Relaxed surfaces of GeV3O9 (Cc)

Miller indices refer to the conventional cell with roughly a = 14.2 Å, b = 7.0 Å, c = 10.1 Å, beta = 126.4°. A slab's termination, or an adsorbate's site, needn't be the most stable one. Unless it was free, the lattice is the bulk crystal's, which may come from another functional.

A (010) slab (6 Ge, 54 O and 18 V atoms, net moment 2 μB), relaxed in r2SCAN+U with the first 28 atoms held:
78
Lattice="9.8843 0 0 1.6735 11.1555 0 0 0 24.7976" pbc="T T F"
Ge 0.001 0.002 9.405
Ge 0.838 5.579 9.466
O 7.34 7.676 9.98
O 5.039 9.213 10.023
O 8.195 0.122 10.181
O 2.54 5.429 10.273
O 2.013 9.531 10.269
O 10.407 7.186 10.358
V 7.039 1.339 10.482
V 3.665 4.172 10.461
O 0.763 0.948 10.846
O 9.943 4.638 10.931
V 6.207 8.397 11.018
O 2.924 2.8 11.146
O 7.866 2.8 11.159
V 1.264 8.397 11.287
O 5.001 4.638 11.373
O 5.705 0.948 11.458
V 2.096 1.339 11.823
V 8.607 4.172 11.843
O 5.465 7.186 11.947
O 7.482 5.429 12.032
O 6.955 9.531 12.036
O 3.253 0.122 12.123
O 2.398 7.676 12.325
O 9.981 9.213 12.282
Ge 5.78 5.579 12.838
Ge 4.943 0.002 12.899
Ge 5.174 0.068 5.93
O 11 8.512 5.919
O 9.999 3.17 6.231
O 4.019 4.168 6.238
O 8.804 10.664 6.184
O 5.194 1.72 6.613
V 2.303 7.606 6.861
V 9.765 9.48 6.865
O 2.517 2.134 7.178
V 4.069 2.938 7.234
O 3.775 8.405 7.396
O 8.659 8.322 7.506
O 5.899 10.284 7.533
V 0.833 2.691 7.557
O 6.678 6.413 7.614
O 1.637 6.605 7.989
O 10.764 10.061 8.052
O 9.761 1.422 8.299
V 7.916 6.968 8.417
V 4.584 9.698 8.362
O 1.138 4.036 8.606
O 3.448 10.868 8.561
O 9.044 5.722 8.652
O 4.231 3.667 8.894
O 6.448 1.799 9.081
O 1.506 1.799 13.224
O 9.174 3.668 13.41
O 6.079 4.036 13.699
O 4.101 5.722 13.652
O 8.389 10.865 13.745
V 2.974 6.968 13.888
V 9.527 9.696 13.943
O 4.82 1.421 14.007
O 6.579 6.606 14.315
O 5.819 10.059 14.25
V 5.776 2.691 14.747
O 1.735 6.412 14.69
O 3.716 8.32 14.802
O 10.84 10.283 14.773
O 8.718 8.402 14.908
O 7.461 2.131 15.121
V 9.012 2.936 15.069
V 7.246 7.605 15.443
V 4.823 9.48 15.44
O 10.135 1.718 15.694
O 5.063 3.167 16.076
O 8.958 4.166 16.066
O 3.863 10.663 16.121
Ge 0.233 0.066 16.376
O 6.06 8.513 16.385

A (010) slab with H added as an adsorbate (6 Ge, 1 H, 54 O and 18 V atoms, net moment 3 μB), relaxed in r2SCAN+U with the first 25 atoms held:
79
Lattice="9.8843 0 0 1.6735 11.1555 0 0 0 24.7976" pbc="T T F"
Ge 5.174 0.068 5.926
O 11 8.512 5.916
O 9.999 3.17 6.228
O 4.019 4.168 6.235
O 8.804 10.664 6.181
O 5.194 1.72 6.609
V 2.303 7.606 6.858
V 9.765 9.48 6.862
O 2.517 2.134 7.174
V 4.069 2.938 7.231
O 3.775 8.405 7.393
O 8.659 8.322 7.502
O 5.899 10.284 7.53
V 0.833 2.691 7.553
O 6.678 6.413 7.61
O 1.637 6.605 7.985
O 10.764 10.061 8.049
O 9.761 1.422 8.295
V 7.916 6.968 8.414
V 4.584 9.698 8.359
O 1.138 4.036 8.603
O 9.044 5.722 8.649
O 3.448 10.868 8.558
O 4.231 3.667 8.891
O 6.448 1.799 9.078
Ge 0.074 0.105 9.468
Ge 0.839 5.589 9.457
O 5.005 9.012 9.935
O 7.403 7.596 10.024
O 2.589 5.58 10.129
O 10.439 7.33 10.205
O 8.362 0.281 10.299
V 3.756 4.37 10.39
O 2.016 9.654 10.4
V 7.187 1.542 10.456
O 1.026 1.07 10.69
O 8.026 3.101 10.895
V 6.276 8.433 11.001
O 10.076 4.887 11.063
O 5.127 5.033 11.161
V 1.283 8.411 11.262
O 3.01 3.183 11.358
O 6.106 1.149 11.739
O 7.074 9.724 11.694
O 3.593 0.451 11.757
V 2.268 1.553 11.788
V 8.727 4.279 11.893
O 7.576 5.505 12.142
O 2.552 7.598 12.082
O 5.65 7.412 12.189
O 10.023 8.951 12.471
Ge 5.058 0.101 12.782
Ge 5.817 5.619 12.799
O 1.7 1.658 13.262
O 9.17 3.533 13.404
O 5.976 3.832 13.361
O 4.089 5.628 13.52
V 2.978 6.926 13.693
O 8.313 10.746 13.769
O 5.678 10.138 13.886
O 4.835 1.459 14.049
V 9.496 9.6 14.049
O 6.482 6.28 14.409
O 1.687 6.389 14.43
V 5.687 2.794 14.634
O 3.652 8.296 14.597
O 10.823 10.252 14.861
O 8.767 8.354 14.991
V 8.956 2.944 15.107
V 4.729 9.551 15.152
O 7.236 2.364 15.282
V 7.079 7.641 15.269
H 3.935 4.082 15.52
O 9.96 1.653 15.619
O 4.734 3.635 15.835
O 3.723 10.714 15.865
O 9.153 4.169 16.079
O 5.866 8.748 16.188
Ge 1.883 11.104 16.353

A (010) slab with H added as an adsorbate (6 Ge, 1 H, 54 O and 18 V atoms, net moment 3 μB), relaxed in r2SCAN+U with the first 25 atoms held:
79
Lattice="9.8843 0 0 1.6735 11.1555 0 0 0 24.7976" pbc="T T F"
Ge 5.174 0.068 5.926
O 11 8.512 5.916
O 9.999 3.17 6.228
O 4.019 4.168 6.235
O 8.804 10.664 6.181
O 5.194 1.72 6.609
V 2.303 7.606 6.858
V 9.765 9.48 6.862
O 2.517 2.134 7.174
V 4.069 2.938 7.231
O 3.775 8.405 7.393
O 8.659 8.322 7.502
O 5.899 10.284 7.53
V 0.833 2.691 7.553
O 6.678 6.413 7.61
O 1.637 6.605 7.985
O 10.764 10.061 8.049
O 9.761 1.422 8.295
V 7.916 6.968 8.414
V 4.584 9.698 8.359
O 1.138 4.036 8.603
O 9.044 5.722 8.649
O 3.448 10.868 8.558
O 4.231 3.667 8.891
O 6.448 1.799 9.078
Ge 0.846 5.603 9.448
Ge 0.08 0.1 9.468
O 5.009 9.014 9.934
O 7.425 7.643 10.014
O 2.601 5.612 10.114
O 10.441 7.337 10.203
O 8.374 0.288 10.304
V 3.756 4.395 10.373
O 2.031 9.654 10.428
V 7.197 1.55 10.453
O 1.035 1.09 10.671
O 8.015 3.136 10.835
O 10.104 4.877 11.047
V 6.296 8.466 11.006
O 5.144 5.076 11.096
V 1.268 8.419 11.283
O 3.005 3.236 11.372
O 3.604 0.501 11.719
O 7.057 9.772 11.704
O 6.154 1.155 11.768
V 2.267 1.591 11.77
V 8.741 4.278 11.852
O 7.639 5.551 12.146
O 5.717 7.411 12.193
O 2.448 7.599 12.182
O 9.95 8.959 12.484
Ge 5.859 5.6 12.721
Ge 5.024 0.179 12.799
O 1.702 1.652 13.245
O 9.236 3.474 13.307
O 6.019 3.907 13.316
O 4.114 5.712 13.471
V 2.874 6.792 13.766
O 5.593 10.117 13.835
O 8.263 10.687 13.832
O 4.813 1.426 14.092
V 9.434 9.547 14.056
O 6.518 6.348 14.429
V 5.711 2.829 14.636
O 1.4 6.342 14.592
O 3.601 8.235 14.57
O 10.734 10.174 14.905
V 9.045 2.95 15.037
H 1.038 5.538 15.005
O 8.637 8.236 15
V 4.645 9.503 15.065
O 7.382 2.463 15.26
V 7.098 7.517 15.45
O 10.016 1.62 15.564
O 4.882 3.563 15.767
O 3.651 10.628 15.825
O 9.402 4.267 15.882
O 5.897 8.609 16.081
Ge 1.836 11.126 16.353

A (010) slab with H added as an adsorbate (6 Ge, 1 H, 54 O and 18 V atoms, net moment 3 μB), relaxed in r2SCAN+U with the first 25 atoms held:
79
Lattice="9.8843 0 0 1.6735 11.1555 0 0 0 24.7976" pbc="T T F"
Ge 5.174 0.068 5.926
O 11 8.512 5.916
O 9.999 3.17 6.228
O 4.019 4.168 6.235
O 8.804 10.664 6.181
O 5.194 1.72 6.609
V 2.303 7.606 6.858
V 9.765 9.48 6.862
O 2.517 2.134 7.174
V 4.069 2.938 7.231
O 3.775 8.405 7.393
O 8.659 8.322 7.502
O 5.899 10.284 7.53
V 0.833 2.691 7.553
O 6.678 6.413 7.61
O 1.637 6.605 7.985
O 10.764 10.061 8.049
O 9.761 1.422 8.295
V 7.916 6.968 8.414
V 4.584 9.698 8.359
O 1.138 4.036 8.603
O 9.044 5.722 8.649
O 3.448 10.868 8.558
O 4.231 3.667 8.891
O 6.448 1.799 9.078
Ge 0.055 0.08 9.438
Ge 10.716 5.59 9.465
O 4.989 8.995 9.919
O 7.404 7.597 10.015
O 2.583 5.561 10.153
O 10.458 7.333 10.205
O 8.393 0.324 10.328
V 3.755 4.356 10.389
O 2.02 9.683 10.414
V 7.162 1.544 10.472
O 1.074 1.099 10.67
O 7.97 3.106 10.946
O 10.052 4.879 11.044
V 6.255 8.406 11.002
O 5.123 5.005 11.123
V 1.291 8.42 11.271
O 3.006 3.112 11.352
O 3.524 0.416 11.711
O 6.054 1.089 11.707
O 7.025 9.711 11.7
V 2.275 1.536 11.768
V 8.694 4.314 11.899
O 7.574 5.559 12.139
O 2.57 7.636 12.079
O 5.628 7.369 12.157
O 10.024 8.939 12.478
Ge 5.028 0.075 12.821
Ge 5.801 5.559 12.836
O 1.689 1.6 13.335
O 6.028 3.83 13.308
O 9.199 3.624 13.417
O 4.035 5.583 13.427
V 2.948 6.872 13.68
O 5.572 10.062 13.81
O 8.273 10.672 13.787
O 4.718 1.371 14.032
V 9.483 9.557 14.071
H 1.119 1.577 14.19
O 1.615 6.326 14.326
O 6.41 6.304 14.426
V 5.689 2.72 14.597
O 3.618 8.2 14.652
O 10.8 10.236 14.875
O 8.786 8.292 15.012
O 7.35 2.199 15.137
V 8.93 2.919 15.062
V 4.691 9.49 15.13
V 7.087 7.612 15.297
O 10.122 1.63 15.371
O 4.921 3.44 15.771
O 3.679 10.663 15.83
O 9.031 4.066 16.141
O 5.875 8.761 16.158
Ge 1.885 11.152 16.327

A (010) slab with H added as an adsorbate (6 Ge, 1 H, 54 O and 18 V atoms, net moment 3 μB), relaxed in r2SCAN+U with the first 25 atoms held:
79
Lattice="9.8843 0 0 1.6735 11.1555 0 0 0 24.7976" pbc="T T F"
Ge 5.174 0.068 5.926
O 11 8.512 5.916
O 9.999 3.17 6.228
O 4.019 4.168 6.235
O 8.804 10.664 6.181
O 5.194 1.72 6.609
V 2.303 7.606 6.858
V 9.765 9.48 6.862
O 2.517 2.134 7.174
V 4.069 2.938 7.231
O 3.775 8.405 7.393
O 8.659 8.322 7.502
O 5.899 10.284 7.53
V 0.833 2.691 7.553
O 6.678 6.413 7.61
O 1.637 6.605 7.985
O 10.764 10.061 8.049
O 9.761 1.422 8.295
V 7.916 6.968 8.414
V 4.584 9.698 8.359
O 1.138 4.036 8.603
O 9.044 5.722 8.649
O 3.448 10.868 8.558
O 4.231 3.667 8.891
O 6.448 1.799 9.078
Ge 0.067 0.087 9.451
Ge 10.723 5.6 9.452
O 5 9.005 9.926
O 7.402 7.602 10.015
O 2.582 5.565 10.147
O 10.452 7.329 10.209
O 8.38 0.311 10.313
V 3.745 4.35 10.388
O 2.021 9.672 10.414
V 7.17 1.539 10.468
O 1.048 1.092 10.675
O 7.994 3.099 10.96
O 10.048 4.882 11.04
V 6.267 8.419 11.004
O 5.132 5.008 11.106
V 1.288 8.417 11.277
O 3.004 3.136 11.365
O 3.55 0.413 11.714
O 6.092 1.092 11.734
O 7.06 9.712 11.7
V 2.269 1.531 11.78
V 8.695 4.331 11.885
O 7.577 5.576 12.098
O 2.535 7.633 12.11
O 5.639 7.378 12.167
O 10.007 8.956 12.492
Ge 5.016 0.083 12.798
Ge 5.79 5.566 12.778
O 1.689 1.573 13.298
O 6.076 3.847 13.299
O 4.084 5.585 13.448
O 9.207 3.696 13.456
V 2.958 6.861 13.715
O 5.629 10.067 13.838
O 8.286 10.673 13.812
O 4.746 1.383 14.035
V 9.461 9.536 14.07
O 1.641 6.33 14.416
O 6.498 6.306 14.404
H 0.966 1.542 14.484
V 5.723 2.727 14.569
O 3.654 8.178 14.636
O 10.764 10.166 14.943
V 8.947 2.947 15.038
O 8.668 8.224 14.954
O 7.405 2.184 15.089
V 4.698 9.509 15.131
O 0.317 1.608 15.323
V 7.12 7.478 15.434
O 4.996 3.451 15.768
O 3.613 10.597 15.911
O 5.96 8.568 16.116
O 9.005 4.047 16.169
Ge 1.865 11.087 16.36

A (010) slab with H added as an adsorbate (6 Ge, 1 H, 54 O and 18 V atoms, net moment 3 μB), relaxed in r2SCAN+U with the first 25 atoms held:
79
Lattice="9.8843 0 0 1.6735 11.1555 0 0 0 24.7976" pbc="T T F"
Ge 5.174 0.068 5.926
O 11 8.512 5.916
O 9.999 3.17 6.228
O 4.019 4.168 6.235
O 8.804 10.664 6.181
O 5.194 1.72 6.609
V 2.303 7.606 6.858
V 9.765 9.48 6.862
O 2.517 2.134 7.174
V 4.069 2.938 7.231
O 3.775 8.405 7.393
O 8.659 8.322 7.502
O 5.899 10.284 7.53
V 0.833 2.691 7.553
O 6.678 6.413 7.61
O 1.637 6.605 7.985
O 10.764 10.061 8.049
O 9.761 1.422 8.295
V 7.916 6.968 8.414
V 4.584 9.698 8.359
O 1.138 4.036 8.603
O 9.044 5.722 8.649
O 3.448 10.868 8.558
O 4.231 3.667 8.891
O 6.448 1.799 9.078
Ge 0.841 5.603 9.45
Ge 0.069 0.087 9.457
O 4.998 9.003 9.929
O 7.4 7.605 10.017
O 2.586 5.568 10.142
O 10.439 7.321 10.207
O 8.38 0.316 10.319
V 3.747 4.353 10.388
O 2.019 9.665 10.391
V 7.176 1.548 10.465
O 1.057 1.085 10.678
O 8.004 3.111 10.943
O 10.06 4.882 11.043
V 6.261 8.417 11.007
O 5.128 5.011 11.118
V 1.287 8.411 11.271
O 2.997 3.147 11.366
O 3.566 0.432 11.734
O 6.098 1.117 11.733
O 7.032 9.716 11.709
V 2.27 1.536 11.785
V 8.708 4.327 11.884
O 7.591 5.574 12.118
O 2.585 7.617 12.097
O 5.641 7.374 12.18
O 10.045 8.936 12.457
Ge 5.039 0.104 12.81
Ge 5.809 5.571 12.781
O 1.675 1.579 13.297
O 6.071 3.861 13.321
O 9.215 3.658 13.442
O 4.092 5.597 13.479
V 2.966 6.869 13.672
O 8.218 10.683 13.827
O 5.559 10.086 13.85
O 4.735 1.407 14.046
V 9.488 9.608 14.07
O 1.649 6.316 14.349
O 6.497 6.32 14.418
H 0.957 1.549 14.486
V 5.722 2.736 14.592
O 3.657 8.198 14.662
O 8.648 8.205 14.936
O 10.882 10.162 14.929
V 8.96 2.943 15.039
O 7.41 2.2 15.111
V 4.725 9.459 15.142
O 0.329 1.611 15.339
V 7.175 7.477 15.432
O 4.995 3.457 15.794
O 3.721 10.597 15.896
O 9.032 4.072 16.142
O 5.992 8.642 16.104
Ge 1.893 11.05 16.331

A (010) slab with H added as an adsorbate (6 Ge, 1 H, 54 O and 18 V atoms, net moment 3 μB), relaxed in r2SCAN+U with the first 25 atoms held:
79
Lattice="9.8843 0 0 1.6735 11.1555 0 0 0 24.7976" pbc="T T F"
Ge 5.174 0.068 5.926
O 11 8.512 5.916
O 9.999 3.17 6.228
O 4.019 4.168 6.235
O 8.804 10.664 6.181
O 5.194 1.72 6.609
V 2.303 7.606 6.858
V 9.765 9.48 6.862
O 2.517 2.134 7.174
V 4.069 2.938 7.231
O 3.775 8.405 7.393
O 8.659 8.322 7.502
O 5.899 10.284 7.53
V 0.833 2.691 7.553
O 6.678 6.413 7.61
O 1.637 6.605 7.985
O 10.764 10.061 8.049
O 9.761 1.422 8.295
V 7.916 6.968 8.414
V 4.584 9.698 8.359
O 1.138 4.036 8.603
O 9.044 5.722 8.649
O 3.448 10.868 8.558
O 4.231 3.667 8.891
O 6.448 1.799 9.078
Ge 0.066 0.091 9.452
Ge 0.841 5.596 9.45
O 4.994 9 9.925
O 7.403 7.603 10.016
O 2.581 5.574 10.141
O 10.451 7.333 10.214
O 8.374 0.294 10.309
V 3.741 4.353 10.388
O 2.02 9.666 10.409
V 7.17 1.53 10.466
O 1.045 1.08 10.676
O 8.009 3.081 10.948
O 10.056 4.884 11.036
V 6.255 8.408 11.006
O 5.113 5.007 11.126
V 1.295 8.415 11.274
O 2.989 3.145 11.361
O 3.556 0.43 11.722
O 6.09 1.086 11.731
O 7.029 9.701 11.726
V 2.264 1.535 11.779
V 8.703 4.318 11.876
O 7.572 5.548 12.087
O 2.574 7.621 12.084
O 5.624 7.363 12.157
O 10.037 8.949 12.492
Ge 5.017 0.084 12.81
Ge 5.799 5.552 12.81
O 1.677 1.586 13.293
O 6.046 3.822 13.295
O 9.209 3.68 13.443
O 4.056 5.578 13.459
V 2.958 6.863 13.68
O 5.566 10.074 13.84
O 8.279 10.664 13.802
O 4.752 1.364 14.061
V 9.493 9.561 14.079
O 1.631 6.316 14.339
O 6.477 6.288 14.383
H 0.965 1.564 14.49
V 5.721 2.719 14.589
O 3.637 8.19 14.658
O 10.821 10.24 14.899
V 8.958 2.962 15.043
O 8.796 8.292 15.008
O 7.412 2.209 15.118
V 4.703 9.472 15.148
O 0.335 1.635 15.338
V 7.09 7.604 15.281
O 4.975 3.448 15.771
O 3.673 10.627 15.871
O 9.039 4.077 16.152
O 5.893 8.74 16.171
Ge 1.893 11.097 16.338

A (010) slab (6 Ge, 54 O and 18 V atoms, net moment 2 μB), relaxed in r2SCAN+U with the first 25 atoms held:
78
Lattice="9.8843 0 0 1.6735 11.1555 0 0 0 24.7976" pbc="T T F"
Ge 5.174 0.068 5.926
O 11 8.512 5.916
O 9.999 3.17 6.228
O 4.019 4.168 6.235
O 8.804 10.664 6.181
O 5.194 1.72 6.609
V 2.303 7.606 6.858
V 9.765 9.48 6.862
O 2.517 2.134 7.174
V 4.069 2.938 7.231
O 3.775 8.405 7.393
O 8.659 8.322 7.502
O 5.899 10.284 7.53
V 0.833 2.691 7.553
O 6.678 6.413 7.61
O 1.637 6.605 7.985
O 10.764 10.061 8.049
O 9.761 1.422 8.295
V 7.916 6.968 8.414
V 4.584 9.698 8.359
O 1.138 4.036 8.603
O 9.044 5.722 8.649
O 3.448 10.868 8.558
O 4.231 3.667 8.891
O 6.448 1.799 9.078
Ge 0.066 0.103 9.459
Ge 0.839 5.585 9.459
O 5.005 9 9.932
O 7.415 7.622 10.018
O 2.589 5.589 10.125
O 10.457 7.332 10.224
O 8.36 0.276 10.295
V 3.745 4.366 10.382
O 2.016 9.657 10.41
V 7.187 1.541 10.46
O 1.015 1.079 10.67
O 8.021 3.094 10.926
V 6.275 8.427 11.011
O 10.082 4.88 11.05
O 5.136 5.028 11.113
V 1.304 8.412 11.272
O 3 3.187 11.359
O 3.56 0.44 11.729
O 6.123 1.113 11.748
O 7.038 9.727 11.724
V 2.244 1.558 11.778
V 8.737 4.288 11.903
O 7.613 5.554 12.145
O 2.596 7.627 12.089
O 5.679 7.377 12.193
O 10.037 8.951 12.498
Ge 5.838 5.555 12.744
Ge 5.004 0.139 12.782
O 1.654 1.624 13.244
O 6.071 3.878 13.346
O 9.248 3.583 13.395
O 4.14 5.642 13.508
V 3.001 6.897 13.682
O 8.275 10.643 13.814
O 5.608 10.074 13.867
O 4.77 1.381 14.064
V 9.476 9.547 14.066
O 1.691 6.333 14.356
O 6.552 6.369 14.448
V 5.761 2.724 14.608
O 3.639 8.254 14.67
O 10.751 10.208 14.92
O 8.706 8.209 15
O 7.414 2.15 15.064
V 8.996 2.888 15.073
V 4.737 9.493 15.154
V 7.177 7.491 15.476
O 10.075 1.645 15.661
O 5.066 3.42 15.845
O 3.782 10.659 15.885
O 8.972 4.121 16.068
O 5.999 8.623 16.138
Ge 1.911 11.145 16.388

A (010) slab with H2O added as an adsorbate (6 Ge, 2 H, 55 O and 18 V atoms, net moment 2 μB), relaxed in r2SCAN+U with the first 25 atoms held:
81
Lattice="9.8843 0 0 1.6735 11.1555 0 0 0 24.7976" pbc="T T F"
Ge 5.174 0.068 5.926
O 11 8.512 5.916
O 9.999 3.17 6.228
O 4.019 4.168 6.235
O 8.804 10.664 6.181
O 5.194 1.72 6.609
V 2.303 7.606 6.858
V 9.765 9.48 6.862
O 2.517 2.134 7.174
V 4.069 2.938 7.231
O 3.775 8.405 7.393
O 8.659 8.322 7.502
O 5.899 10.284 7.53
V 0.833 2.691 7.553
O 6.678 6.413 7.61
O 1.637 6.605 7.985
O 10.764 10.061 8.049
O 9.761 1.422 8.295
V 7.916 6.968 8.414
V 4.584 9.698 8.359
O 1.138 4.036 8.603
O 9.044 5.722 8.649
O 3.448 10.868 8.558
O 4.231 3.667 8.891
O 6.448 1.799 9.078
Ge 0.062 0.099 9.462
Ge 0.841 5.586 9.458
O 5.003 8.998 9.929
O 7.422 7.626 10.017
O 2.587 5.583 10.133
O 10.457 7.319 10.234
O 8.354 0.276 10.3
V 3.746 4.362 10.385
O 2.017 9.649 10.405
V 7.177 1.538 10.461
O 1.009 1.077 10.673
O 8.026 3.086 10.946
V 6.278 8.434 11.004
O 10.08 4.865 11.055
O 5.132 5.026 11.124
V 1.298 8.41 11.279
O 3.006 3.176 11.358
O 6.076 1.145 11.723
O 7.035 9.737 11.712
O 3.541 0.42 11.754
V 2.238 1.553 11.782
V 8.739 4.282 11.91
O 7.621 5.55 12.126
O 2.567 7.625 12.142
O 5.678 7.382 12.181
O 10.021 8.977 12.464
Ge 5.845 5.576 12.745
Ge 5.005 0.144 12.789
O 1.642 1.642 13.244
O 9.235 3.587 13.44
O 6.086 3.893 13.354
O 4.158 5.657 13.532
V 3.012 6.905 13.727
O 8.281 10.729 13.758
O 5.639 10.081 13.895
V 9.464 9.603 14.034
O 4.744 1.417 14.055
O 6.602 6.4 14.406
O 1.722 6.346 14.456
V 5.747 2.738 14.6
O 3.692 8.238 14.7
O 8.715 8.324 14.933
O 10.778 10.252 14.89
O 7.408 2.129 15.06
V 8.965 2.871 15.079
V 4.774 9.5 15.187
V 7.18 7.467 15.52
O 10.053 1.658 15.622
O 5.073 3.441 15.845
O 3.772 10.654 15.891
O 8.922 4.101 16.147
O 6.026 8.668 16.184
Ge 1.89 11.107 16.343
H 8.524 5.413 16.509
H 9.292 6.799 16.559
O 8.399 6.444 16.692

A (010) slab with H2O added as an adsorbate (6 Ge, 2 H, 55 O and 18 V atoms, net moment 2 μB), relaxed in r2SCAN+U with the first 25 atoms held:
81
Lattice="9.8843 0 0 1.6735 11.1555 0 0 0 24.7976" pbc="T T F"
Ge 5.174 0.068 5.926
O 11 8.512 5.916
O 9.999 3.17 6.228
O 4.019 4.168 6.235
O 8.804 10.664 6.181
O 5.194 1.72 6.609
V 2.303 7.606 6.858
V 9.765 9.48 6.862
O 2.517 2.134 7.174
V 4.069 2.938 7.231
O 3.775 8.405 7.393
O 8.659 8.322 7.502
O 5.899 10.284 7.53
V 0.833 2.691 7.553
O 6.678 6.413 7.61
O 1.637 6.605 7.985
O 10.764 10.061 8.049
O 9.761 1.422 8.295
V 7.916 6.968 8.414
V 4.584 9.698 8.359
O 1.138 4.036 8.603
O 9.044 5.722 8.649
O 3.448 10.868 8.558
O 4.231 3.667 8.891
O 6.448 1.799 9.078
Ge 0.07 0.103 9.465
Ge 0.84 5.588 9.457
O 5.009 9.01 9.93
O 7.414 7.609 10.02
O 2.58 5.57 10.144
O 10.439 7.314 10.219
O 8.36 0.293 10.306
V 3.76 4.364 10.387
O 2.002 9.654 10.398
V 7.17 1.535 10.466
O 1.02 1.079 10.677
O 8.006 3.093 10.978
V 6.277 8.429 11.005
O 10.055 4.861 11.063
O 5.158 5.025 11.107
V 1.28 8.41 11.267
O 3.038 3.165 11.356
O 6.08 1.123 11.728
O 7.059 9.717 11.721
O 3.558 0.414 11.765
V 2.261 1.55 11.78
V 8.725 4.284 11.929
O 2.564 7.619 12.081
O 7.619 5.545 12.168
O 5.655 7.379 12.166
O 10.017 8.942 12.478
Ge 5.019 0.107 12.803
Ge 5.811 5.581 12.766
O 1.673 1.666 13.243
O 6.055 3.866 13.328
O 4.084 5.597 13.448
O 9.212 3.558 13.491
V 2.967 6.869 13.667
O 8.327 10.729 13.774
O 5.651 10.063 13.887
O 4.786 1.386 14.079
V 9.449 9.544 14.059
O 1.651 6.328 14.36
O 6.461 6.336 14.418
V 5.706 2.762 14.605
O 3.666 8.195 14.618
O 8.597 8.282 14.903
O 10.78 10.112 14.95
V 9.006 2.859 15.1
O 7.41 2.296 15.2
V 4.764 9.43 15.151
O 10 1.566 15.493
V 7.184 7.348 15.542
O 4.948 3.479 15.789
O 3.736 10.575 15.893
O 5.944 8.573 16.129
O 9.241 4.084 16.296
Ge 1.914 10.998 16.34
H 8.67 4.863 16.497
O 7.825 6.362 16.907
H 8.106 6.758 17.739

A (010) slab with NH3 added as an adsorbate (6 Ge, 3 H, 1 N, 54 O and 18 V atoms, net moment 2 μB), relaxed in r2SCAN+U with the first 25 atoms held:
82
Lattice="9.8843 0 0 1.6735 11.1555 0 0 0 24.7976" pbc="T T F"
Ge 5.174 0.068 5.926
O 11 8.512 5.916
O 9.999 3.17 6.228
O 4.019 4.168 6.235
O 8.804 10.664 6.181
O 5.194 1.72 6.609
V 2.303 7.606 6.858
V 9.765 9.48 6.862
O 2.517 2.134 7.174
V 4.069 2.938 7.231
O 3.775 8.405 7.393
O 8.659 8.322 7.502
O 5.899 10.284 7.53
V 0.833 2.691 7.553
O 6.678 6.413 7.61
O 1.637 6.605 7.985
O 10.764 10.061 8.049
O 9.761 1.422 8.295
V 7.916 6.968 8.414
V 4.584 9.698 8.359
O 1.138 4.036 8.603
O 9.044 5.722 8.649
O 3.448 10.868 8.558
O 4.231 3.667 8.891
O 6.448 1.799 9.078
Ge 0.06 0.103 9.464
Ge 0.84 5.585 9.459
O 5.011 9.016 9.934
O 7.422 7.624 10.017
O 2.587 5.575 10.137
O 10.461 7.321 10.232
O 8.355 0.283 10.309
V 3.744 4.351 10.388
O 2.004 9.656 10.41
V 7.17 1.539 10.467
O 1.021 1.065 10.676
O 8.009 3.089 10.948
O 10.071 4.874 11.048
V 6.283 8.437 11.005
O 5.137 5.003 11.124
V 1.309 8.405 11.28
O 3.005 3.156 11.353
O 6.064 1.138 11.725
O 7.059 9.724 11.727
O 3.535 0.401 11.828
V 2.237 1.541 11.801
V 8.736 4.286 11.91
O 2.612 7.628 12.086
O 7.612 5.549 12.155
O 5.668 7.375 12.163
O 10.059 8.925 12.524
Ge 5.832 5.561 12.746
Ge 5.028 0.127 12.821
O 1.617 1.66 13.251
O 9.265 3.588 13.412
O 6.081 3.887 13.378
O 4.13 5.638 13.502
V 3.015 6.914 13.688
O 8.364 10.735 13.756
O 5.748 10.017 13.935
O 4.802 1.387 14.107
V 9.526 9.609 14.073
O 1.698 6.37 14.374
O 6.504 6.429 14.411
V 5.796 2.727 14.633
O 3.672 8.261 14.665
O 10.839 10.282 14.885
O 7.461 2.147 15.071
V 9.03 2.895 15.078
O 8.725 8.387 15.067
V 4.773 9.494 15.195
V 7.147 7.578 15.402
O 10.117 1.689 15.67
O 5.148 3.43 15.9
O 3.8 10.691 15.878
O 8.991 4.135 16.102
O 5.92 8.666 16.254
Ge 1.952 11.144 16.36
H 8.153 5.542 16.677
N 7.58 6.352 16.988
H 6.724 5.978 17.389
H 8.085 6.832 17.727
